Relaxed surfaces of MgGeGa2N4 (Pmn21)

Miller indices refer to the conventional cell with roughly a = 6.4 Å, b = 5.5 Å, c = 5.2 Å. A slab's termination, or an adsorbate's site, needn't be the most stable one. Unless it was free, the lattice is the bulk crystal's, which may come from another functional.

A (110) slab (12 Ga, 6 Ge, 6 Mg and 24 N atoms), relaxed in r2SCAN+rVV10:
48
Lattice="5.1685 0 0 0 8.4832 0 0 0 26.1614" pbc="T T F"
Mg 2.553 1.787 7.175
N 0.559 1.9 7.199
N 3.25 8.453 7.56
Ga 5.057 0.247 7.726
N 0.663 4.786 8.284
Ge 0.036 3.07 8.499
Ga 2.485 4.779 8.51
N 3.322 3.105 8.585
N 0.734 7.781 9.14
Ge 2.594 7.857 9.136
N 3.241 6.146 9.53
Ga 0.009 6.049 9.561
N 0.638 2.497 10.205
Ga 2.583 2.357 10.286
N 3.111 0.502 10.572
Mg 0.041 0.574 10.655
N 0.527 5.492 11.406
Mg 2.62 5.455 11.4
Ga 0.011 3.609 11.649
N 3.227 3.51 11.719
Ga 2.593 8.435 12.375
N 0.65 8.349 12.478
Ge 0.005 6.642 12.786
N 3.313 6.703 12.86
N 0.729 2.879 13.302
Ge 2.589 2.94 13.375
N 3.235 1.232 13.683
Ga 0.008 1.146 13.786
N 0.643 6.072 14.442
Ga 2.595 5.972 14.513
Mg 0.036 4.127 14.762
N 3.111 4.09 14.756
Mg 2.626 0.524 15.507
N 0.527 0.596 15.589
Ga 5.167 7.224 15.875
N 3.223 7.085 15.957
N 0.657 3.436 16.631
Ga 2.593 3.533 16.601
Ge 0.01 1.725 17.026
N 3.318 1.801 17.022
N 0.737 6.477 17.577
Ga 5.07 4.803 17.652
Ge 2.62 6.512 17.662
N 3.247 4.795 17.878
Ga 2.472 0.851 18.436
N 0.666 1.129 18.602
N 3.144 7.682 18.963
Mg 5.137 7.795 18.987

A (010) slab (8 Ga, 4 Ge, 4 Mg and 16 N atoms), relaxed in r2SCAN+rVV10:
32
Lattice="5.1685 0 0 0 6.4625 0 0 0 23.4956" pbc="T T F"
N 3.249 1.532 7.208
N 3.249 4.93 7.208
Ga 5.038 1.594 7.451
Ga 5.038 4.869 7.451
N 0.767 0 7.926
Ge 2.645 0 7.948
Mg 2.612 3.231 8.014
N 0.563 3.231 8.171
N 3.107 0 9.829
Mg 0.036 0 9.954
N 3.309 3.231 10.044
Ge 5.161 3.231 10.009
Ga 2.601 1.6 10.802
N 0.651 1.728 10.842
N 0.651 4.734 10.842
Ga 2.601 4.863 10.802
N 3.235 1.503 12.654
Ga 0.017 1.631 12.694
Ga 0.017 4.831 12.694
N 3.235 4.959 12.654
N 0.725 0 13.452
Ge 2.577 0 13.487
Mg 2.62 3.231 13.542
N 0.523 3.231 13.667
N 3.147 0 15.325
Mg 0.028 0 15.481
Ge 0.061 3.231 15.548
N 3.352 3.231 15.57
Ga 2.453 1.637 16.045
Ga 2.453 4.825 16.045
N 0.665 1.699 16.287
N 0.665 4.764 16.287

A (230) slab (28 Ga, 14 Ge, 14 Mg and 56 N atoms), relaxed in r2SCAN+rVV10:
112
Lattice="5.1685 0 0 0 22.2864 0 0 0 27.067" pbc="T T F"
N 3.265 0.464 7.176
Mg 2.565 2.31 7.166
N 0.575 2.417 7.213
Ga 5.064 0.695 7.381
N 0.765 21.748 8.567
Ge 2.641 21.772 8.57
Ge 0.042 3.324 8.703
N 3.247 20.071 8.71
N 3.33 3.346 8.795
N 0.667 5.052 8.829
N 3.253 8.76 8.831
Mg 2.554 10.613 8.777
N 0.56 10.719 8.83
Ga 5.06 8.997 9.043
Ga 5.038 20.146 8.953
Ga 2.49 4.996 9.051
N 3.111 0.405 10.221
Mg 2.607 18.991 10.25
Mg 0.05 0.483 10.326
Ga 2.594 2.269 10.312
N 0.648 2.441 10.268
Ga 0.013 6.03 10.334
N 3.245 6.133 10.326
N 0.737 7.813 10.264
Ge 2.598 7.884 10.27
Ge 0.035 11.625 10.323
N 3.32 11.647 10.414
N 0.655 13.358 10.4
N 3.23 17.09 10.401
N 0.552 19.055 10.394
Ga 2.478 13.305 10.616
Ga 5.028 17.284 10.578
N 0.733 16.144 11.791
Ge 2.597 16.214 11.841
N 3.233 3.127 11.95
Ga 0.015 3.241 11.901
N 3.113 8.726 11.897
Ga 2.581 10.599 11.946
N 0.637 10.759 11.901
Ga 0.002 14.349 11.894
N 3.235 14.458 11.875
Ga 2.608 21.774 11.864
N 0.532 5.135 12.037
Mg 2.626 5.094 12.023
Mg 0.044 8.779 11.995
N 3.305 19.965 12.031
Ge 5.159 19.954 12
N 0.652 21.672 11.965
N 3.236 0.492 13.416
N 0.734 2.186 13.371
Ga 0.01 0.399 13.506
Ge 2.596 2.232 13.452
Ga 0.018 11.579 13.542
N 3.098 17.028 13.471
Mg 0.03 17.077 13.505
Ga 2.602 18.939 13.525
N 0.642 19.05 13.485
Ge 0.012 5.999 13.615
Ga 2.594 7.833 13.561
N 3.226 11.468 13.581
Mg 2.615 13.441 13.562
N 0.514 13.49 13.595
N 3.318 6.045 13.696
N 0.652 7.74 13.651
Mg 0.041 3.138 15.044
N 3.116 3.097 15.03
N 0.72 10.553 15.036
N 0.649 5.105 15.117
N 3.237 8.846 15.102
Ge 2.575 10.564 15.067
Ga 5.166 19.919 15.121
Mg 2.629 21.739 15.072
Ga 2.6 4.99 15.166
Ga 0.024 8.744 15.203
Ge 0.013 14.304 15.226
N 0.65 16.06 15.192
Ga 2.587 16.169 15.173
N 3.221 19.758 15.165
N 0.529 21.792 15.17
N 3.318 14.373 15.276
Ga 2.443 13.234 16.489
Ga 5.062 17.212 16.451
N 0.661 2.099 16.741
Ga 2.598 2.202 16.733
Mg 2.635 7.749 16.741
N 3.137 11.463 16.673
N 0.646 13.427 16.666
N 3.239 17.16 16.667
N 0.735 18.871 16.653
Ge 2.619 18.893 16.744
Ge 0.013 0.347 16.796
N 3.321 0.419 16.803
N 3.232 5.791 16.799
Ga 0.01 5.962 16.755
N 0.527 7.827 16.846
Mg 0.022 11.527 16.817
Ga 5.074 3.235 18.016
Ga 2.476 21.521 18.024
Ga 2.453 10.372 18.114
N 3.251 3.18 18.238
N 3.145 19.799 18.237
N 0.669 21.758 18.236
N 0.746 4.885 18.272
Mg 5.138 19.905 18.29
Ge 2.626 4.907 18.364
N 0.663 10.447 18.357
Ge 0.057 8.746 18.497
N 3.35 8.77 18.5
Ga 2.479 7.536 19.686
N 3.159 5.814 19.854
Mg 5.149 5.921 19.901
N 0.681 7.767 19.891

A (120) slab (20 Ga, 10 Ge, 10 Mg and 40 N atoms), relaxed in r2SCAN+rVV10:
80
Lattice="5.1685 0 0 0 14.0449 0 0 0 27.8027" pbc="T T F"
N 3.263 0.734 7.17
Ga 5.062 0.938 7.399
Mg 2.562 2.57 7.366
N 0.572 2.67 7.43
N 3.246 11.941 8.401
N 0.763 13.621 8.435
Ge 2.639 13.646 8.442
Ga 5.038 11.982 8.645
Ge 0.037 3.407 9.01
N 3.325 3.42 9.102
N 0.661 5.112 9.336
Ga 2.485 5.028 9.549
N 3.233 8.783 9.776
Mg 2.607 10.686 9.805
Ga 5.03 8.952 9.985
N 0.551 10.739 9.956
N 3.108 0.335 10.185
Mg 0.047 0.399 10.294
Ga 2.59 2.175 10.486
N 0.644 2.352 10.463
Ga 0.006 5.903 10.946
N 3.238 6.006 10.953
N 0.734 7.697 11.078
Ge 2.599 7.754 11.111
Ge 5.161 11.459 11.648
N 3.306 11.47 11.688
Ga 2.605 13.283 11.71
N 0.651 13.173 11.797
N 3.23 2.839 12.213
Ga 0.011 2.958 12.177
N 0.528 4.825 12.532
Mg 2.62 4.78 12.517
N 3.107 8.402 12.814
Mg 0.035 8.433 12.917
Ga 2.598 10.284 13.044
N 0.646 10.403 13.018
N 3.233 0.058 13.367
Ga 0.007 13.996 13.443
N 0.73 1.745 13.517
Ge 2.591 1.779 13.601
Ge 0.007 5.495 14.201
N 3.314 5.529 14.286
N 0.649 7.217 14.436
Ga 2.591 7.323 14.36
N 3.23 10.916 14.785
Ga 0.014 11.036 14.759
Mg 2.619 12.886 14.885
N 0.522 12.917 14.989
N 3.113 2.449 15.271
Mg 0.036 2.494 15.286
Ga 2.595 4.317 15.626
N 0.646 4.435 15.59
N 3.235 8.146 16.005
Ga 0.021 8.036 16.093
N 0.722 9.849 16.115
Ge 2.577 9.86 16.155
Ge 0.014 13.565 16.691
N 3.318 13.622 16.725
N 0.653 1.269 16.85
Ga 2.591 1.371 16.857
N 3.228 4.922 17.34
Ga 0.006 5.099 17.317
Mg 2.631 6.876 17.509
N 0.524 6.939 17.618
N 3.135 10.58 17.847
Ga 2.446 12.367 17.817
Mg 0.022 10.633 17.997
N 0.649 12.536 18.027
Ga 5.069 2.246 18.254
N 3.245 2.162 18.466
N 0.741 3.854 18.7
Ge 2.622 3.867 18.793
Ga 2.453 9.337 19.158
Ge 0.054 7.673 19.361
N 3.347 7.698 19.368
N 0.662 9.379 19.402
N 3.156 4.604 20.373
Mg 5.147 4.705 20.437
Ga 2.477 6.336 20.404
N 0.679 6.541 20.633

A (210) slab (16 Ga, 8 Ge, 8 Mg and 32 N atoms), relaxed in r2SCAN+rVV10:
64
Lattice="5.1685 0 0 0 12.7502 0 0 0 23.791" pbc="T T F"
N 0.655 10.488 7.125
N 0.701 7.101 7.245
Mg 2.569 0.82 7.316
N 0.573 0.914 7.33
N 0.652 3.959 7.377
Ge 2.4 7.18 7.55
Ga 2.401 10.391 7.513
Ga 2.464 4.011 7.58
Mg 0.012 8.837 8.018
Ga 0.024 5.581 8.127
N 3.257 5.655 8.057
N 3.146 8.716 8.144
Ga 0.059 11.998 8.07
Ge 0.047 2.402 8.168
N 3.331 2.5 8.241
N 3.272 11.909 8.266
N 0.649 2.47 9.966
N 0.743 11.854 9.982
Ge 2.59 11.929 10.025
Ga 2.582 2.358 10.082
Mg 2.62 5.588 10.123
N 0.525 5.653 10.078
N 0.645 8.725 10.097
Ga 2.579 8.79 10.099
N 3.138 0.712 10.935
Mg 0.055 0.764 10.94
Ga 0.029 10.364 10.943
N 3.25 10.408 10.867
Ga 0.014 3.977 10.954
Ge 0.013 7.217 10.959
N 3.316 7.275 11.024
N 3.235 3.895 11.076
N 0.651 7.217 12.715
Ga 2.613 0.748 12.848
N 0.731 3.837 12.767
Ge 2.597 3.896 12.832
Ga 2.599 7.135 12.837
N 0.666 0.704 12.924
Mg 2.639 10.348 12.851
N 0.553 10.401 12.856
Ga 5.163 2.322 13.692
N 3.229 2.387 13.694
Mg 0.036 5.524 13.668
N 3.109 5.46 13.713
Ga 5.166 8.755 13.709
N 3.233 8.643 13.825
Ge 0.006 11.934 13.766
N 3.328 12.009 13.809
N 0.747 8.612 15.55
N 0.687 11.954 15.525
N 0.562 2.396 15.647
Ge 2.631 8.71 15.623
N 0.673 5.457 15.734
Ga 2.608 5.531 15.664
Ga 2.643 11.865 15.721
Mg 2.596 2.275 15.773
Ge 4.985 3.933 16.241
Ga 5.048 7.101 16.211
Ga 4.985 0.722 16.278
N 3.236 7.153 16.414
N 3.286 4.011 16.546
N 3.157 10.198 16.461
Mg 5.153 10.292 16.475
N 3.239 0.625 16.666

A (100) slab (8 Ga, 4 Ge, 4 Mg and 16 N atoms), relaxed in r2SCAN+rVV10 with the first 16 atoms held:
32
Lattice="5.1685 0 0 0 5.4955 0 0 0 25.7422" pbc="T T F"
N 3.108 0.828 10.391
Mg 0.031 0.903 10.391
N 0.719 4.449 10.391
Ge 2.58 4.53 10.391
N 3.224 3.655 11.894
Ga 2.584 1.827 12
Ga 0 3.669 12.014
N 0.64 1.84 12.12
N 3.303 1.046 13.623
Ge 5.165 0.965 13.623
Mg 2.615 4.593 13.623
N 0.523 4.668 13.623
N 0.64 1.84 15.125
Ga 2.584 1.827 15.245
Ga 0 3.669 15.231
N 3.224 3.655 15.351
N 3.307 1.009 7.176
N 0.553 4.632 7.166
Mg 2.559 4.631 7.168
Ge 5.03 0.75 7.425
N 0.664 1.858 8.632
Ga 2.603 1.827 8.75
Ga 5.166 3.663 8.742
N 3.222 3.657 8.872
N 3.126 0.825 16.862
Mg 0.033 0.875 16.927
N 0.734 4.459 16.854
Ge 2.595 4.538 16.88
Ga 2.43 1.959 18.273
Ga 5.102 3.439 18.273
N 3.263 3.648 18.354
N 0.656 1.804 18.629

A (110) slab (20 Ga, 10 Ge, 10 Mg and 40 N atoms), relaxed in r2SCAN+rVV10 with the first 32 atoms held:
80
Lattice="5.1685 0 0 0 8.4832 0 0 0 34.5344" pbc="T T F"
N 0.719 2.882 13.33
Ge 2.58 2.935 13.392
N 3.224 1.223 13.699
Ga 0 1.14 13.787
N 0.64 6.069 14.409
Ga 2.584 5.969 14.477
Mg 0.031 4.145 14.815
N 3.108 4.096 14.758
Mg 2.615 0.514 15.533
N 0.523 0.562 15.59
N 3.224 7.073 15.939
Ga 0 7.173 15.871
N 0.64 3.435 16.649
Ga 2.584 3.518 16.561
Ge 5.165 1.724 16.956
N 3.303 1.776 17.018
N 0.719 6.442 17.517
Ge 2.58 6.495 17.578
N 3.224 4.783 17.886
Ga 0 4.7 17.973
N 0.64 1.146 18.596
Ga 2.584 1.046 18.663
N 3.108 7.656 18.945
Mg 0.031 7.705 19.001
Mg 2.615 4.074 19.72
N 0.523 4.122 19.776
N 3.224 2.15 20.125
Ga 0 2.25 20.057
Ga 2.584 7.078 20.748
N 0.64 6.995 20.835
Ge 5.165 5.284 21.142
N 3.303 5.336 21.204
Mg 2.544 1.787 7.18
N 0.55 1.898 7.206
N 3.241 8.451 7.559
Ga 5.047 0.244 7.724
N 0.652 4.783 8.277
Ge 0.027 3.068 8.507
Ga 2.475 4.777 8.504
N 3.312 3.105 8.592
N 0.725 7.778 9.138
Ge 2.585 7.856 9.136
N 3.232 6.143 9.524
Ga 0 6.045 9.554
N 0.63 2.5 10.215
Ga 2.575 2.359 10.294
N 3.103 0.503 10.572
Mg 0.032 0.575 10.651
Mg 2.612 5.448 11.391
N 0.519 5.487 11.395
N 3.219 3.505 11.735
Ga 0.004 3.607 11.668
Ga 2.584 8.439 12.375
N 0.641 8.353 12.472
Ge 5.167 6.642 12.768
N 3.307 6.704 12.843
N 0.723 1.514 21.692
Ge 2.583 1.577 21.767
N 3.226 8.348 22.062
Ga 0 8.263 22.159
N 0.635 4.713 22.799
Ga 2.589 4.612 22.866
N 3.103 2.731 23.139
Mg 0.028 2.771 23.143
Mg 2.617 7.643 23.883
N 0.519 7.716 23.962
Ga 5.159 5.859 24.241
N 3.214 5.719 24.32
N 0.647 2.075 25.01
Ga 2.584 2.174 24.98
Ge 0.001 0.362 25.399
N 3.309 0.441 25.396
N 0.728 5.114 25.943
Ga 5.059 3.442 26.03
Ge 2.611 5.15 26.028
N 3.236 3.436 26.257
Ga 2.463 7.974 26.81
N 0.657 8.251 26.976
N 3.134 6.32 27.329
Mg 5.128 6.431 27.354
